Relaxed structures: P6/mmm AlB2(10-12) on I-42d AgGaS2(101)

2 cells of AlB2(10-12) on 1 of AgGaS2(101), with [1-210] along [010]; the film is strained by −3.6% and −4.0% in the plane and +3.4% along its normal. The learned potential PET-MAD placed the film on the substrate, for up to three pairs of terminations. DFT then relaxed up to 6 Å on each side of the interface, with the rest of the substrate held and the rest of the film rigid, and the same atoms of each slab alone.

The interface (10 Ag, 16 Al, 32 B, 10 Ga and 20 S atoms), relaxed in r2SCAN+rVV10:
88
Lattice="5.7346 0 0 2.8673 5.9002 0 0 0 50.4" pbc="T T F"
S 4.384 3.413 7.046
S 1.589 1.16 7.842
Ga 5.394 5.062 8.057
Ga 2.873 2.864 8.612
S 7.289 4.713 9.172
Ag 5.861 0.816 9.881
S 4.058 2.475 10.551
Ag 5.728 4.291 11.145
S 1.434 0.329 11.999
Ga 2.867 2.046 12.436
S 7.386 3.87 13.062
Ga 2.867 5.693 13.689
S 4.301 1.511 14.125
Ag 5.735 3.44 14.942
S 4.084 5.263 15.568
Ag 2.867 1.186 16.195
S 7.168 3.115 17.011
Ga 2.867 4.833 17.448
S 4.518 0.756 18.074
Ga 5.735 2.58 18.701
S 4.301 4.298 19.137
Ag 2.867 0.326 19.954
S 1.216 2.15 20.58
Ag 2.867 3.973 21.207
S 4.301 0.002 22.023
Ga 5.735 1.72 22.46
S 4.518 3.543 23.086
Ga 5.735 5.367 23.713
S 1.434 1.184 24.149
Ag 2.867 3.113 24.966
S 6.951 4.937 25.592
Ag 5.713 0.864 26.203
S 4.332 2.839 26.977
Ga 5.797 4.517 27.525
S 1.619 0.418 28.074
Ga 2.856 2.28 28.61
S 7.183 3.966 29.269
Ag 3.343 5.713 30.302
S 4.148 1.714 30.383
Ag 5.075 3.866 31.586
Al 2.621 0.63 31.75
Al 8.276 5.683 32.75
B 2.43 1.931 33.447
B 5.3 1.937 33.406
Al 6.745 3.526 33.673
B 0.994 1.214 33.805
B 3.87 1.172 33.756
Al 3.852 3.413 34.082
B 3.86 5.567 34.638
B 6.739 5.55 34.645
B 5.306 4.841 35.135
B 2.423 4.858 35.192
Al 2.421 1.185 35.548
Al 5.304 1.202 35.598
B 2.425 3.411 36.113
B 5.297 3.415 36.118
B 3.861 2.677 36.58
B 6.729 2.674 36.582
Al 3.863 4.912 37.011
Al 6.723 4.912 36.985
B 0.993 1.234 37.521
B 3.857 1.23 37.504
B 2.424 0.501 37.984
B 5.291 0.501 37.984
Al 2.425 2.748 38.458
Al 5.293 2.748 38.458
B 2.427 4.968 38.902
B 5.294 4.968 38.902
B 3.861 4.25 39.404
B 6.728 4.25 39.404
Al 0.992 0.559 39.895
Al 3.859 0.559 39.895
B 3.862 2.801 40.289
B 6.729 2.801 40.289
B 2.428 2.064 40.747
B 5.295 2.064 40.747
Al 2.428 4.327 41.348
Al 5.295 4.327 41.348
B 2.43 0.646 41.725
B 5.297 0.646 41.725
B 3.863 5.876 42.291
B 6.731 5.876 42.291
Al 3.867 2.144 42.844
Al 6.734 2.144 42.844
B 3.863 4.385 43.194
B 6.73 4.385 43.194
B 2.43 3.599 43.483
B 5.298 3.599 43.483

The slab of I-42d AgGaS2(101) alone (10 Ag, 10 Ga and 20 S atoms), relaxed in r2SCAN+rVV10:
40
Lattice="5.7346 0 0 2.8673 5.9002 0 0 0 38.4" pbc="T T F"
S 4.384 3.413 7.288
S 1.589 1.16 8.084
Ga 5.394 5.062 8.299
Ga 2.873 2.864 8.854
S 7.289 4.713 9.414
Ag 5.861 0.816 10.123
S 4.058 2.475 10.793
Ag 5.728 4.291 11.387
S 1.434 0.329 12.241
Ga 2.867 2.046 12.678
S 7.386 3.87 13.304
Ga 2.867 5.693 13.931
S 4.301 1.511 14.367
Ag 5.735 3.44 15.184
S 4.084 5.263 15.81
Ag 2.867 1.186 16.437
S 7.168 3.115 17.253
Ga 2.867 4.833 17.69
S 4.518 0.756 18.316
Ga 5.735 2.58 18.943
S 4.301 4.298 19.379
Ag 2.867 0.326 20.196
S 1.216 2.15 20.822
Ag 2.867 3.973 21.448
S 4.301 0.002 22.265
Ga 5.735 1.72 22.701
S 4.518 3.543 23.328
Ga 5.735 5.367 23.954
S 1.434 1.184 24.391
Ag 2.867 3.113 25.207
S 6.951 4.937 25.834
Ag 5.757 0.849 26.479
S 4.293 2.769 27.284
Ga 5.732 4.477 27.7
S 1.679 0.42 28.354
Ga 2.952 2.203 29.074
S 7.278 4.034 29.343
Ag 5.475 0.376 29.891
Ag 5.588 3.097 30.693
S 3.74 1.71 31.104

The strained slab of P6/mmm AlB2(10-12) alone (16 Al and 32 B atoms), relaxed in r2SCAN+rVV10:
48
Lattice="5.7346 0 0 2.8673 5.9002 0 0 0 24" pbc="T T F"
Al 5.247 5.814 6.62
Al 8.114 5.814 6.62
B 2.381 2.005 7.343
B 5.248 2.005 7.343
Al 3.814 3.567 7.54
Al 6.681 3.567 7.536
B 0.947 1.303 7.75
B 3.814 1.303 7.749
B 3.816 5.651 8.571
B 6.684 5.651 8.571
B 5.25 4.906 9.04
B 8.117 4.906 9.04
Al 2.38 1.308 9.515
Al 5.248 1.308 9.515
B 2.381 3.494 10.028
B 5.249 3.493 10.029
B 3.814 2.772 10.519
B 6.681 2.772 10.519
Al 3.814 4.987 10.9
Al 6.682 4.987 10.9
B 0.946 1.313 11.434
B 3.813 1.313 11.433
B 2.378 0.58 11.904
B 5.245 0.58 11.904
Al 2.38 2.828 12.379
Al 5.247 2.828 12.379
B 5.249 5.047 12.822
B 8.116 5.047 12.822
B 3.815 4.329 13.324
B 6.682 4.329 13.324
Al 0.946 0.638 13.815
Al 3.813 0.638 13.815
B 3.816 2.88 14.209
B 6.684 2.88 14.209
B 2.382 2.143 14.667
B 5.249 2.143 14.667
Al 2.382 4.406 15.268
Al 5.25 4.406 15.268
B 2.384 0.725 15.645
B 5.251 0.725 15.645
B 0.95 0.055 16.211
B 3.818 0.055 16.211
Al 3.821 2.223 16.764
Al 6.688 2.223 16.764
B 3.818 4.464 17.114
B 6.685 4.464 17.114
B 2.385 3.678 17.403
B 5.252 3.678 17.403

The interface (10 Ag, 16 Al, 32 B, 10 Ga and 20 S atoms), relaxed in r2SCAN+rVV10:
88
Lattice="5.7346 0 0 2.8673 5.9002 0 0 0 50.4" pbc="T T F"
S 4.384 3.413 7.261
S 1.589 1.16 8.056
Ga 5.394 5.062 8.271
Ga 2.873 2.864 8.826
S 7.289 4.713 9.386
Ag 5.861 0.816 10.096
S 4.058 2.475 10.766
Ag 5.728 4.291 11.359
S 1.434 0.329 12.213
Ga 2.867 2.046 12.65
S 7.386 3.87 13.277
Ga 2.867 5.693 13.903
S 4.301 1.511 14.34
Ag 5.735 3.44 15.156
S 4.084 5.263 15.782
Ag 2.867 1.186 16.409
S 7.168 3.115 17.225
Ga 2.867 4.833 17.662
S 4.518 0.756 18.288
Ga 5.735 2.58 18.915
S 4.301 4.298 19.352
Ag 2.867 0.326 20.168
S 1.216 2.15 20.794
Ag 2.867 3.973 21.421
S 4.301 0.002 22.237
Ga 5.735 1.72 22.674
S 4.518 3.543 23.3
Ga 5.735 5.367 23.927
S 1.434 1.184 24.363
Ag 2.867 3.113 25.18
S 6.951 4.937 25.806
Ag 5.784 0.823 26.442
S 4.301 2.715 27.271
Ga 5.713 4.467 27.65
S 1.614 0.353 28.378
Ga 2.832 2.189 28.954
S 7.247 4.03 29.264
Ag 3.22 5.653 30.507
S 3.791 2.23 31.098
Ag 5.801 4.348 31.23
B 3.819 0.616 32.224
B 0.953 0.804 32.392
B 2.374 0.02 32.74
B 8.139 5.871 32.681
Al 2.28 2.351 32.918
Al 5.334 2.223 33.166
B 2.38 4.414 33.669
B 5.254 4.399 33.656
B 3.814 3.669 34.136
B 6.689 3.7 34.197
Al 0.95 0.001 34.489
Al 3.809 0.033 34.486
B 3.812 2.225 35.076
B 6.688 2.237 35.098
B 2.385 1.485 35.552
B 5.248 1.487 35.553
Al 2.388 3.743 35.953
Al 5.25 3.733 35.978
B 2.387 0.044 36.482
B 5.253 0.046 36.487
B 3.819 5.212 36.948
B 6.688 5.215 36.955
Al 0.951 1.536 37.43
Al 3.818 1.536 37.43
B 3.818 3.789 37.9
B 6.685 3.789 37.9
B 2.384 3.055 38.384
B 5.251 3.055 38.384
Al 5.251 5.279 38.846
Al 8.118 5.279 38.846
B 2.387 1.604 39.277
B 5.254 1.604 39.277
B 0.953 0.872 39.751
B 3.82 0.872 39.751
Al 3.819 3.101 40.274
Al 6.686 3.101 40.274
B 3.822 5.364 40.709
B 6.69 5.364 40.709
B 2.388 4.683 41.251
B 5.256 4.683 41.251
Al 2.388 0.932 41.905
Al 5.255 0.932 41.905
B 2.387 3.162 42.105
B 5.254 3.162 42.105
B 3.819 2.421 42.445
B 6.687 2.421 42.445
Al 3.815 4.638 43.196
Al 6.682 4.638 43.196

The strained slab of P6/mmm AlB2(10-12) alone (16 Al and 32 B atoms), relaxed in r2SCAN+rVV10:
48
Lattice="5.7346 0 0 2.8673 5.9002 0 0 0 24" pbc="T T F"
B 0.947 0.838 6.561
B 3.814 0.838 6.561
B 2.379 0.103 6.922
B 5.247 0.103 6.922
Al 2.381 2.369 6.9
Al 5.248 2.369 6.9
B 2.378 4.449 7.829
B 5.246 4.449 7.829
B 3.81 3.717 8.33
B 6.678 3.716 8.33
Al 0.945 0.089 8.649
Al 3.812 0.089 8.649
B 3.81 2.274 9.316
B 6.678 2.273 9.316
B 2.376 1.538 9.793
B 5.243 1.538 9.793
Al 2.377 3.785 10.108
Al 5.244 3.785 10.108
B 2.377 0.08 10.699
B 5.244 0.08 10.699
B 3.81 5.236 11.155
B 6.677 5.236 11.155
Al 0.942 1.567 11.634
Al 3.809 1.567 11.634
B 3.809 3.82 12.104
B 6.676 3.82 12.104
B 2.375 3.086 12.588
B 5.242 3.086 12.588
Al 5.242 5.31 13.051
Al 8.109 5.31 13.051
B 2.378 1.635 13.481
B 5.245 1.635 13.481
B 0.944 0.903 13.956
B 3.811 0.903 13.956
Al 3.81 3.132 14.479
Al 6.677 3.132 14.479
B 3.814 5.394 14.914
B 6.681 5.394 14.914
B 2.38 4.714 15.455
B 5.247 4.714 15.455
Al 2.379 0.962 16.109
Al 5.246 0.962 16.109
B 2.378 3.193 16.31
B 5.245 3.193 16.31
B 3.811 2.452 16.649
B 6.678 2.452 16.649
Al 3.806 4.669 17.401
Al 6.673 4.669 17.401

The interface (10 Ag, 16 Al, 32 B, 10 Ga and 20 S atoms), relaxed in r2SCAN+rVV10:
88
Lattice="5.7346 0 0 2.8673 5.9002 0 0 0 50.4" pbc="T T F"
S 6.604 5.686 7.194
Ag 2.686 4.28 7.654
Ag 5.454 1.109 8.438
S 4.417 3.369 8.968
Ga 5.815 5.209 9.232
S 1.679 1.091 9.958
Ga 2.863 2.936 10.611
S 7.161 4.65 11.028
Ag 5.754 0.664 11.833
S 4.084 2.476 12.475
Ag 5.735 4.3 13.102
S 1.434 0.329 13.918
Ga 2.867 2.046 14.355
S 7.386 3.87 14.981
Ga 2.867 5.693 15.608
S 4.301 1.511 16.045
Ag 5.735 3.44 16.861
S 4.084 5.263 17.487
Ag 2.867 1.186 18.114
S 7.168 3.115 18.93
Ga 2.867 4.833 19.367
S 4.518 0.756 19.993
Ga 5.735 2.58 20.62
S 4.301 4.298 21.056
Ag 2.867 0.326 21.873
S 1.216 2.15 22.499
Ag 2.867 3.973 23.126
S 4.301 0.002 23.942
Ga 5.735 1.72 24.379
S 4.518 3.543 25.005
Ga 5.735 5.367 25.632
S 1.467 1.218 26.067
Ag 3.106 2.973 27.07
S 6.971 4.805 27.446
Ag 5.468 0.949 27.919
S 4.362 2.773 29.257
Ga 5.694 4.619 29.321
S 1.612 0.624 29.741
S 7.413 4.306 30.906
Ga 2.993 2.188 31.088
Al 3.497 5.642 31.694
Al 5.839 4.904 32.661
B 3.038 1.301 33.026
B 5.903 1.297 33.128
B 4.468 0.543 33.489
B 1.611 0.562 33.565
Al 4.466 2.808 33.792
Al 1.565 2.723 34.004
B 7.314 4.958 34.389
B 4.455 4.99 34.51
B 3.017 4.236 34.899
B 5.884 4.265 34.986
Al 5.869 0.584 35.308
Al 3.025 0.576 35.415
B 3.016 2.826 35.909
B 5.879 2.816 35.883
B 4.448 2.071 36.336
B 1.581 2.075 36.351
Al 4.443 4.335 36.796
Al 7.319 4.315 36.819
B 4.451 0.642 37.286
B 1.575 0.651 37.304
B 3.011 5.818 37.775
B 5.879 5.818 37.775
Al 3.013 2.165 38.249
Al 5.88 2.165 38.249
B 3.015 4.385 38.693
B 5.882 4.385 38.693
B 4.448 3.667 39.195
B 7.316 3.667 39.195
Al 4.447 5.877 39.685
Al 7.314 5.877 39.685
B 1.583 2.218 40.08
B 4.45 2.218 40.08
B 3.016 1.481 40.537
B 5.883 1.481 40.537
Al 3.016 3.744 41.139
Al 5.883 3.744 41.139
B 0.15 0.063 41.515
B 3.018 0.063 41.515
B 4.451 5.293 42.082
B 7.319 5.293 42.082
Al 1.587 1.561 42.634
Al 4.455 1.561 42.634
B 4.451 3.802 42.984
B 7.318 3.802 42.984
B 3.018 3.016 43.273
B 5.886 3.016 43.273

The slab of I-42d AgGaS2(101) alone (10 Ag, 10 Ga and 20 S atoms), relaxed in r2SCAN+rVV10:
40
Lattice="5.7346 0 0 2.8673 5.9002 0 0 0 38.4" pbc="T T F"
S 6.604 5.686 7.288
Ag 2.686 4.28 7.748
Ag 5.454 1.109 8.532
S 4.417 3.369 9.062
Ga 5.815 5.209 9.326
S 1.679 1.091 10.053
Ga 2.863 2.936 10.706
S 7.161 4.65 11.123
Ag 5.754 0.664 11.927
S 4.084 2.476 12.57
Ag 5.735 4.3 13.196
S 1.434 0.329 14.013
Ga 2.867 2.046 14.449
S 7.386 3.87 15.076
Ga 2.867 5.693 15.702
S 4.301 1.511 16.139
Ag 5.735 3.44 16.955
S 4.084 5.263 17.582
Ag 2.867 1.186 18.208
S 7.168 3.115 19.024
Ga 2.867 4.833 19.461
S 4.518 0.756 20.088
Ga 5.735 2.58 20.714
S 4.301 4.298 21.151
Ag 2.867 0.326 21.967
S 1.216 2.15 22.594
Ag 2.867 3.973 23.22
S 4.301 0.002 24.036
Ga 5.735 1.72 24.473
S 4.518 3.543 25.1
Ga 5.735 5.367 25.726
S 1.45 1.196 26.16
Ag 2.874 3.132 27.034
S 6.926 4.939 27.612
Ag 5.878 0.68 28.264
S 4.436 2.687 28.997
Ga 5.745 4.54 29.554
Ga 2.531 2.347 30.095
S 1.594 0.346 30.315
S 7.263 3.993 31.112
